Relaxed surfaces of BaIr6Sc6Al2Sb2 (P-4m2)

Miller indices refer to the conventional cell with roughly a = 4.5 Å, c = 16.8 Å. A slab's termination, or an adsorbate's site, needn't be the most stable one. Unless it was free, the lattice is the bulk crystal's, which may come from another functional.

A (001) slab with Ba beyond the crystal's formula (2 Al, 2 Ba, 6 Ir, 2 Sb and 6 Sc atoms), relaxed in r2SCAN:
18
Lattice="4.4166 0 0 0 4.4166 0 0 0 33.0122" pbc="T T F"
Ba 2.208 2.208 8.181
Sb 0 0 9.516
Sc 2.208 0 11.698
Sc 0 2.208 11.728
Ir 0 0 13.346
Ir 2.208 2.208 13.302
Al 0 2.208 14.937
Sc 2.208 0 14.952
Ir 0 0 16.506
Ir 2.208 2.208 16.506
Al 2.208 0 18.075
Sc 0 2.208 18.06
Ir 0 0 19.666
Ir 2.208 2.208 19.71
Sc 2.208 0 21.284
Sc 0 2.208 21.314
Sb 0 0 23.496
Ba 2.208 2.208 24.831

A (001) slab with Ba2Sb2 beyond the crystal's formula (4 Al, 4 Ba, 12 Ir, 6 Sb and 12 Sc atoms), relaxed in r2SCAN:
38
Lattice="6.2461 0 0 0 6.2461 0 0 0 36.5735" pbc="T T F"
Sb 0 0 8.449
Ba 3.123 0 9.747
Ba 0 3.123 9.747
Sb 0 0 11.424
Sb 3.123 3.123 11.364
Sc 1.566 1.566 13.492
Sc 4.678 1.568 13.466
Sc 1.568 4.678 13.466
Sc 4.68 4.68 13.492
Ir 0 0 15.115
Ir 3.123 0 15.083
Ir 0 3.123 15.083
Ir 3.123 3.123 15.144
Al 1.551 1.551 16.711
Sc 4.685 1.561 16.729
Sc 1.561 4.685 16.729
Al 4.695 4.695 16.711
Ir 0 0 18.287
Ir 3.123 0 18.287
Ir 0 3.123 18.287
Ir 3.123 3.123 18.287
Sc 1.561 1.561 19.845
Sc 4.685 4.685 19.845
Al 4.695 1.551 19.862
Al 1.551 4.695 19.862
Ir 3.123 3.123 21.429
Ir 0 0 21.458
Ir 3.123 0 21.49
Ir 0 3.123 21.49
Sc 1.568 1.568 23.107
Sc 4.68 1.566 23.081
Sc 1.566 4.68 23.081
Sc 4.678 4.678 23.107
Sb 0 0 25.149
Sb 3.123 3.123 25.209
Ba 3.123 0 26.827
Ba 0 3.123 26.827
Sb 0 0 28.125

A (001) slab (4 Al, 2 Ba, 12 Ir, 4 Sb and 12 Sc atoms), relaxed in r2SCAN:
34
Lattice="6.2461 0 0 0 6.2461 0 0 0 33.0122" pbc="T T F"
Ba 3.123 0 8.256
Sb 0 0 9.635
Sb 3.123 3.123 9.635
Sc 1.551 1.572 11.691
Sc 4.696 1.573 11.67
Sc 1.55 4.673 11.67
Sc 4.695 4.674 11.691
Ir 3.123 0 13.293
Ir 0 3.123 13.316
Ir 0 0 13.362
Ir 3.123 3.123 13.362
Al 1.563 1.56 14.927
Sc 4.681 1.558 14.944
Sc 1.565 4.688 14.944
Al 4.683 4.686 14.927
Ir 0 0 16.506
Ir 3.123 0 16.505
Ir 0 3.123 16.507
Ir 3.123 3.123 16.506
Sc 1.558 1.565 18.069
Al 4.686 1.563 18.085
Al 1.56 4.683 18.085
Sc 4.688 4.681 18.069
Ir 0 0 19.65
Ir 3.123 0 19.696
Ir 0 3.123 19.719
Ir 3.123 3.123 19.65
Sc 1.573 1.55 21.342
Sc 4.674 1.551 21.321
Sc 1.572 4.695 21.321
Sc 4.673 4.696 21.342
Sb 0 0 23.377
Sb 3.123 3.123 23.377
Ba 0 3.123 24.756
